Relaxed point defects in SiBeN2 (Pca21)

Each is one defect in a periodic cell, named by the atoms that it adds and removes. Nearby atoms may have rearranged, and its site needn't be the most stable one. Unless it was free, the lattice is the bulk crystal's, which may come from another functional.

One interstitial F atom (Be32FN64Si32, charge +1), loosely relaxed in r2SCAN:
129
Lattice="0 5.7345 -9.3521 0 5.7345 9.3521 9.9362 5.7345 0" pbc="T T T"
N 2.083 7.897 -7.589
N 4.558 9.303 -7.569
N 7.018 10.74 -7.599
N 9.505 12.214 -7.619
Be 1.236 6.455 -7.053
Si 3.727 7.873 -7.035
Si 6.206 9.319 -7.016
Be 8.69 10.759 -7.024
N 3.714 7.838 -5.265
N 6.192 9.335 -5.269
N 8.7 10.777 -5.254
N 1.252 6.435 -5.234
Si 0.398 5.022 -4.671
Be 0.392 7.897 -4.684
Be 5.377 7.894 -4.661
Be 2.902 9.336 -4.683
Be 7.866 9.329 -4.68
Si 5.369 10.756 -4.684
Si 7.854 12.191 -4.684
Si 2.813 6.561 -4.527
N 0.391 2.188 -2.921
N 2.864 3.57 -2.861
N 0.428 5.011 -2.928
N 5.421 5.009 -2.856
N 7.875 6.482 -2.937
N 0.389 7.901 -2.923
N 5.362 7.909 -2.894
N 2.885 9.318 -2.913
N 7.851 9.314 -2.915
N 5.393 10.743 -2.942
N 7.881 12.208 -2.944
N 2.878 6.522 -2.825
Si 1.227 9.316 -2.381
Si 6.214 9.33 -2.354
Be 3.731 10.763 -2.371
Be 6.224 12.189 -2.368
Si 1.218 3.593 -2.319
Be 3.716 5.033 -2.27
Be 1.213 6.468 -2.296
Be 6.225 6.477 -2.301
Si 3.729 7.927 -2.299
Si 8.688 7.901 -2.348
Be 8.692 10.762 -2.345
Si 8.689 13.621 -2.347
N 1.244 3.613 -0.582
N 1.23 6.443 -0.554
N 6.207 6.445 -0.551
N 3.746 7.886 -0.572
N 8.698 7.884 -0.602
N 1.237 9.326 -0.65
N 6.229 9.346 -0.611
N 3.718 10.79 -0.556
N 8.692 10.779 -0.575
N 6.229 12.18 -0.617
N 8.705 13.608 -0.602
N 3.719 5.048 -0.543
Si 2.018 10.765 -0.105
Si 4.594 12.247 -0.082
Be 2.06 2.162 -0.013
Be 4.548 3.596 0.016
Si 2.072 5.027 0.016
Si 7.05 5.024 0.014
Si 4.567 6.463 0.022
Si 9.522 6.469 -0.013
Be 2.06 7.896 -0.004
Be 7.037 7.898 0.004
Be 4.587 9.288 -0.041
Be 9.513 9.329 0.005
Si 7.052 10.762 -0.018
Si 9.526 12.195 0.006
Be 7.047 13.626 0.005
Be 9.51 15.056 -0.013
N 1.975 10.732 1.598
N 4.583 12.255 1.625
N 4.585 9.276 1.713
Be 3.738 10.72 1.666
N 7.017 10.746 1.729
N 9.5 12.208 1.746
N 2.05 5.003 1.753
N 4.533 6.473 1.761
N 2.078 7.911 1.762
N 7.048 7.914 1.775
N 9.531 9.309 1.77
N 7.048 13.638 1.773
N 9.524 15.039 1.762
Si 1.239 3.582 2.33
Be 3.718 5.019 2.337
Be 1.232 6.457 2.331
Be 6.205 6.459 2.339
Si 3.715 7.892 2.327
Si 8.693 7.895 2.327
Si 1.234 9.329 2.296
Si 6.212 9.333 2.322
Be 8.689 10.761 2.328
Be 6.208 12.189 2.3
Si 8.69 13.627 2.329
F 3.49 11.046 3.201
N 1.227 3.602 4.077
N 3.726 5.04 4.101
N 1.24 6.444 4.098
N 6.209 6.442 4.106
N 3.702 7.884 4.081
N 8.675 7.874 4.073
N 6.181 9.346 4.077
N 1.247 9.361 4.058
N 8.688 10.777 4.099
N 6.2 12.165 4.109
N 8.679 13.616 4.074
N 3.719 10.727 4.623
Si 0.397 5.024 4.661
Si 2.881 6.451 4.666
Be 0.41 7.899 4.664
Be 5.379 7.889 4.68
Be 7.88 9.317 4.678
Si 7.863 12.204 4.671
Be 2.836 9.233 4.776
Si 5.492 10.752 4.785
N 0.42 5.008 6.4
N 2.911 6.478 6.408
N 5.362 7.916 6.443
N 7.846 9.305 6.449
Be 1.226 6.473 6.976
Si 3.718 7.895 7.002
Be 8.692 10.761 7.007
Si 6.219 9.302 7.051
N 1.216 6.465 8.725
N 3.731 7.899 8.731
N 6.226 9.334 8.783
N 8.685 10.78 8.776

One interstitial F atom (Be32FN64Si32, atomic moments summing to 0.7 μB), loosely relaxed in r2SCAN:
129
Lattice="0 5.7345 -9.3521 0 5.7345 9.3521 9.9362 5.7345 0" pbc="T T T"
N 4.591 9.32 -7.56
N 7.014 10.739 -7.598
N 9.471 12.147 -7.59
N 2.183 7.991 -7.462
Be 1.246 6.477 -7.015
Si 6.227 9.326 -6.998
Be 8.677 10.749 -7.005
Si 3.788 7.913 -6.943
N 6.202 9.337 -5.254
N 1.252 6.442 -5.249
N 3.747 7.872 -5.21
N 8.689 10.768 -5.238
Si 0.395 5.03 -4.679
Si 2.889 6.459 -4.658
Be 0.406 7.889 -4.678
Be 2.902 9.324 -4.653
Be 7.869 9.321 -4.661
Si 5.37 10.752 -4.667
Si 7.848 12.187 -4.673
Be 5.399 7.885 -4.638
N 0.407 2.18 -2.874
N 2.889 3.575 -2.911
N 0.419 5.018 -2.943
N 5.392 5.002 -2.925
N 2.907 6.472 -2.915
N 7.88 6.461 -2.938
N 0.381 7.883 -2.915
N 5.372 7.902 -2.882
N 2.876 9.304 -2.89
N 7.849 9.305 -2.903
N 5.39 10.733 -2.925
N 7.864 12.199 -2.93
Si 1.223 9.288 -2.355
Si 1.251 3.623 -2.341
Be 3.73 5.026 -2.328
Be 6.216 6.449 -2.33
Be 1.231 6.46 -2.338
Si 3.726 7.889 -2.327
Si 8.679 7.885 -2.336
Si 6.211 9.32 -2.331
Be 3.726 10.752 -2.338
Be 8.69 10.755 -2.341
Be 6.198 12.185 -2.332
Si 8.676 13.613 -2.341
N 1.305 3.786 -0.634
N 3.738 5.067 -0.551
N 6.204 6.432 -0.562
N 1.229 6.496 -0.563
N 8.634 7.846 -0.617
N 3.744 7.879 -0.581
N 1.245 9.244 -0.602
N 6.221 9.344 -0.588
N 3.738 10.761 -0.559
N 8.685 10.778 -0.568
N 6.186 12.173 -0.558
N 8.681 13.598 -0.595
Be 4.563 3.607 0.02
Si 7.025 5.007 0.011
Si 2.097 5.125 0.007
Si 9.505 6.418 -0.014
Si 4.581 6.474 0.014
Be 2.064 7.874 0.01
Be 7.029 7.884 -0.004
Be 4.575 9.317 0.013
Be 9.535 9.318 0
Si 2.118 10.613 -0.002
Si 7.046 10.757 0.006
Si 4.549 12.192 0.028
Si 9.524 12.197 0.003
Be 7.02 13.619 0.009
Be 9.49 15.033 0.003
F 0.844 1.845 0.217
Be 2.214 2.502 0.158
N 2.052 10.745 1.725
N 7.024 10.738 1.749
N 9.505 12.204 1.748
N 2.063 5.049 1.755
N 4.543 6.486 1.755
N 2.084 7.918 1.781
N 7.052 7.906 1.776
N 4.569 9.313 1.781
N 9.555 9.299 1.779
N 4.545 12.217 1.769
N 7.052 13.64 1.783
N 9.529 15.032 1.776
Be 3.732 5.037 2.346
Be 1.235 6.474 2.347
Be 6.209 6.46 2.344
Si 3.727 7.9 2.344
Si 8.703 7.871 2.326
Si 1.232 9.325 2.34
Si 6.216 9.318 2.341
Be 8.689 10.748 2.331
Be 3.728 10.766 2.346
Be 6.215 12.186 2.345
Si 8.695 13.619 2.343
Si 1.262 3.625 2.367
N 1.229 3.613 4.098
N 3.729 5.037 4.112
N 1.234 6.438 4.119
N 6.206 6.436 4.113
N 3.707 7.873 4.086
N 8.678 7.864 4.078
N 1.224 9.347 4.083
N 6.19 9.335 4.087
N 3.726 10.776 4.112
N 8.684 10.768 4.091
N 6.213 12.169 4.114
N 8.681 13.603 4.089
Si 0.381 5.01 4.663
Si 2.884 6.454 4.672
Be 0.411 7.898 4.69
Be 5.376 7.887 4.686
Be 2.898 9.325 4.68
Be 7.859 9.312 4.676
Si 5.369 10.753 4.684
Si 7.853 12.184 4.677
N 0.386 4.948 6.382
N 2.909 6.465 6.413
N 7.83 9.288 6.445
N 5.348 7.897 6.461
Be 1.225 6.404 6.902
Si 3.703 7.888 7.013
Si 6.192 9.312 7.017
Be 8.665 10.731 7.01
N 1.079 5.94 8.494
N 3.704 7.872 8.773
N 6.195 9.328 8.764
N 8.639 10.729 8.78

One interstitial F atom (Be80FN160Si80, charge -1), loosely relaxed in r2SCAN:
321
Lattice="-9.9362 5.7345 9.3521 -9.9362 5.7345 -9.3521 -4.9681 -11.469 9.3521" pbc="T T T"
Be -11.199 5.013 -7.001
N -11.194 2.133 -5.273
N -8.711 3.602 -5.27
N -11.185 5.025 -5.221
N -13.66 6.431 -5.241
Si -12.018 0.719 -4.678
Be -9.522 2.153 -4.676
Be -12.007 3.58 -4.669
Be -7.038 3.584 -4.676
Si -9.538 5.016 -4.672
Si -12.019 6.448 -4.663
Be -14.486 7.886 -4.675
N -11.989 0.736 -2.934
N -7.018 0.735 -2.935
N -14.506 2.176 -2.908
N -9.533 2.17 -2.904
N -4.566 2.171 -2.908
N -12.02 3.566 -2.899
N -7.049 3.567 -2.904
N -14.474 5.003 -2.932
N -9.504 4.998 -2.926
N -11.992 6.466 -2.919
N -14.501 7.903 -2.903
Si -13.647 -2.123 -2.391
Be -11.168 -0.717 -2.345
Be -13.665 0.725 -2.345
Be -8.687 0.718 -2.343
Si -11.178 2.152 -2.342
Si -6.207 2.151 -2.343
Si -13.664 3.586 -2.341
Si -8.692 3.582 -2.338
Be -11.175 5.017 -2.338
Be -13.66 6.452 -2.338
Si -16.146 7.886 -2.342
N -13.566 -1.987 -0.715
N -11.157 -3.599 -0.603
N -8.677 -2.134 -0.598
N -11.151 -0.676 -0.571
N -6.218 -0.704 -0.572
N -13.661 0.746 -0.569
N -8.682 0.706 -0.571
N -3.751 0.68 -0.576
N -16.134 2.137 -0.595
N -11.156 2.142 -0.596
N -6.195 2.133 -0.598
N -13.648 3.612 -0.596
N -8.677 3.602 -0.593
N -16.149 5.036 -0.57
N -11.18 5.037 -0.567
N -13.665 6.436 -0.567
N -16.13 7.863 -0.597
N -18.611 9.283 -0.599
Be -12.873 -3.59 -0.007
Be -15.311 -2.187 -0.007
Be -10.354 -2.15 0.003
Si -12.799 -0.668 -0.018
Si -7.856 -0.72 -0.001
Si -2.879 -0.718 -0.003
Si -15.303 0.719 0.002
Si -10.32 0.732 0.001
Si -5.377 0.711 -0.001
Be -12.836 2.169 0.001
Be -7.86 2.153 0.001
Be -15.321 3.584 0.001
Be -10.35 3.586 0.002
Si -17.79 5.012 0.001
Si -12.822 5.022 0.002
Si -15.308 6.451 0.001
Be -17.808 7.868 -0.001
F -14.443 -3.53 0.463
N -12.849 -6.48 1.73
N -10.357 -4.999 1.749
N -17.831 -0.727 1.747
N -12.847 -0.723 1.736
N -7.878 -0.731 1.743
N -2.931 -0.741 1.742
N -15.338 0.742 1.747
N -10.362 0.74 1.744
N -5.404 0.732 1.743
N -17.821 4.999 1.744
N -12.854 5.002 1.743
N -15.338 6.468 1.743
N -15.398 -5.067 1.794
N -7.853 -3.567 1.773
N -10.324 -2.165 1.78
N -5.374 -2.17 1.771
N -17.791 2.169 1.772
N -12.821 2.173 1.771
N -7.853 2.167 1.77
N -15.308 3.569 1.772
N -10.338 3.567 1.769
N -17.793 7.899 1.772
N -20.278 9.294 1.773
N -12.761 -3.555 1.867
N -15.351 -2.098 1.889
Be -11.186 -6.447 2.33
Be -8.696 -5.02 2.334
Si -6.211 -3.583 2.334
Si -3.731 -2.153 2.334
Si -8.685 -2.148 2.336
Be -11.18 -0.717 2.33
Be -6.211 -0.716 2.334
Be -18.635 0.716 2.336
Be -13.667 0.716 2.333
Be -8.695 0.717 2.334
Be -3.728 0.716 2.332
Si -16.148 2.154 2.338
Si -11.179 2.153 2.334
Si -6.21 2.15 2.332
Si -18.632 3.582 2.334
Si -13.664 3.584 2.334
Si -8.694 3.58 2.33
Be -16.151 5.018 2.334
Be -11.182 5.016 2.329
Be -18.634 6.452 2.333
Be -13.669 6.451 2.331
Si -16.15 7.886 2.332
Si -18.636 9.318 2.332
Be -13.667 -5.024 2.352
Si -16.154 -3.587 2.359
Si -11.145 -3.579 2.374
Si -13.66 -2.14 2.362
Be -16.162 -0.704 2.374
N -11.179 -6.432 4.108
N -6.214 -6.429 4.09
N -13.658 -5.037 4.123
N -8.69 -5.034 4.108
N -3.721 -5.028 4.094
N -16.167 -3.604 4.109
N -11.166 -3.6 4.119
N -6.226 -3.6 4.079
N -18.646 -2.133 4.081
N -13.668 -2.125 4.112
N -8.704 -2.134 4.083
N -3.743 -2.135 4.081
N -16.152 -0.687 4.141
N -11.174 -0.7 4.108
N -6.208 -0.7 4.107
N -18.63 0.701 4.11
N -13.663 0.699 4.11
N -8.69 0.696 4.105
N -16.166 2.137 4.084
N -11.195 2.131 4.079
N -6.224 2.132 4.079
N -18.647 3.602 4.079
N -13.681 3.6 4.078
N -8.709 3.594 4.073
N -21.11 5.041 4.099
N -16.147 5.036 4.104
N -11.179 5.028 4.089
N -18.628 6.435 4.104
N -13.667 6.431 4.096
N -16.164 7.868 4.078
Si -9.536 -6.449 4.675
Si -4.572 -6.441 4.655
Si -12.014 -5.013 4.685
Si -7.05 -5.015 4.676
Be -14.49 -3.58 4.69
Be -9.512 -3.584 4.695
Be -4.554 -3.58 4.675
Be -16.974 -2.151 4.69
Be -12 -2.151 4.694
Be -7.036 -2.151 4.68
Si -19.468 -0.718 4.679
Si -14.506 -0.714 4.692
Si -9.532 -0.72 4.677
Si -4.566 -0.719 4.676
Si -16.991 0.726 4.69
Si -12.02 0.715 4.675
Si -7.048 0.717 4.675
Be -9.522 2.147 4.674
Be -19.458 2.152 4.677
Be -14.491 2.151 4.679
Be -16.974 3.584 4.678
Be -12.007 3.58 4.675
Be -7.036 3.582 4.675
Si -19.469 5.019 4.674
Si -14.505 5.015 4.674
Si -9.538 5.008 4.665
Si -12.022 6.443 4.659
Si -16.987 6.453 4.675
Be -14.489 7.886 4.674
N -7.059 -7.89 6.42
N -9.511 -6.465 6.418
N -4.545 -6.447 6.386
N -11.99 -5.002 6.429
N -7.024 -4.995 6.418
N -7.051 -2.165 6.449
N -19.438 -0.735 6.421
N -14.475 -0.732 6.434
N -9.507 -0.737 6.421
N -21.912 0.731 6.405
N -16.961 0.739 6.431
N -11.992 0.73 6.419
N -7.021 0.734 6.419
N -19.468 2.168 6.445
N -14.503 2.165 6.449
N -9.537 2.155 6.441
N -21.933 3.568 6.408
N -16.985 3.566 6.448
N -12.022 3.558 6.443
N -7.052 3.562 6.445
N -19.433 5.003 6.416
N -14.477 4.995 6.416
N -9.515 4.977 6.397
N -11.998 6.453 6.388
N -14.502 -3.568 6.46
N -9.53 -3.567 6.459
N -16.986 -2.168 6.458
N -12.017 -2.168 6.462
Si -6.236 -9.321 6.982
Si -8.693 -7.881 7.008
Be -11.176 -6.45 7.013
Be -6.206 -6.451 7.004
Be -13.659 -5.019 7.016
Be -8.691 -5.019 7.014
Si -16.147 -3.584 7.016
Si -11.177 -3.584 7.015
Si -6.211 -3.581 7.012
Si -18.63 -2.151 7.013
Si -13.663 -2.151 7.017
Si -8.693 -2.151 7.013
Be -21.109 -0.718 7.011
Be -16.145 -0.714 7.017
Be -11.177 -0.717 7.013
Be -6.208 -0.716 7.01
Be -18.63 0.72 7.016
Be -13.661 0.715 7.015
Be -8.693 0.712 7.01
Si -11.18 2.148 7.008
Si -21.117 2.153 7.005
Si -16.146 2.153 7.014
Si -18.63 3.581 7.009
Si -13.662 3.58 7.011
Si -8.7 3.572 7.008
Be -16.144 5.017 7.009
Be -11.178 5.016 7.013
Be -13.659 6.446 7.005
N -6.353 -9.375 8.674
N -23.572 0.554 8.67
N -8.699 -7.855 8.752
N -11.184 -6.431 8.784
N -6.213 -6.426 8.779
N -13.666 -5.035 8.786
N -8.697 -5.034 8.784
N -16.131 -3.601 8.761
N -11.164 -3.601 8.76
N -18.61 -2.138 8.758
N -13.648 -2.135 8.762
N -8.68 -2.135 8.758
N -21.095 -0.718 8.784
N -16.149 -0.7 8.786
N -11.182 -0.701 8.783
N -18.634 0.699 8.786
N -13.666 0.697 8.784
N -8.698 0.687 8.781
N -16.131 2.134 8.758
N -11.168 2.126 8.753
N -13.649 3.597 8.755
N -11.179 5.031 8.781
Si -5.352 -10.714 9.35
Be -7.901 -9.327 9.326
Si -22.749 -0.765 9.328
Be -10.355 3.586 9.349
Be -10.354 -7.884 9.353
Si -12.823 -6.451 9.354
Si -7.852 -6.454 9.354
Si -15.307 -5.016 9.356
Si -10.338 -5.018 9.353
Be -17.804 -3.582 9.355
Be -12.836 -3.585 9.356
Be -7.868 -3.585 9.353
Be -20.281 -2.156 9.352
Be -15.321 -2.151 9.356
Be -10.352 -2.153 9.354
Si -17.793 -0.717 9.351
Si -12.823 -0.718 9.352
Si -20.282 0.719 9.354
Si -15.308 0.718 9.351
Si -10.34 0.717 9.351
Be -17.806 2.15 9.354
Be -12.837 2.152 9.351
Be -15.319 3.582 9.352
N -7.863 -9.302 11.129
N -10.341 -7.902 11.125
N -12.853 -6.469 11.096
N -15.337 -4.999 11.097
N -10.369 -5 11.095
N -17.793 -3.566 11.123
N -12.824 -3.567 11.123
N -20.276 -2.17 11.122
N -15.308 -2.167 11.122
N -10.339 -2.168 11.122
N -17.821 -0.736 11.094
N -12.852 -0.734 11.094
N -15.336 0.735 11.093
N -10.369 0.732 11.094
N -12.825 2.167 11.122
Si -8.694 -7.887 11.685
Be -11.18 -6.454 11.685
Be -13.666 -5.018 11.688
Si -16.149 -3.582 11.684
Si -11.179 -3.583 11.682
Si -18.634 -2.152 11.684
Si -13.664 -2.152 11.684
Be -16.153 -0.715 11.681
Be -11.181 -0.715 11.684
Be -13.664 0.72 11.681
Si -11.18 2.151 11.685
N -16.167 -3.603 13.426
N -11.192 -3.604 13.423
N -18.652 -2.131 13.428
N -13.679 -2.128 13.427
N -11.173 -6.437 13.454
N -13.66 -5.04 13.455
Si -12.016 -5.02 14.021
Be -14.492 -3.584 14.03
Be -11.995 -2.152 14.015
Be -16.979 -2.146 14.02
N -14.509 -3.555 15.793
Be -13.654 -5.049 16.342
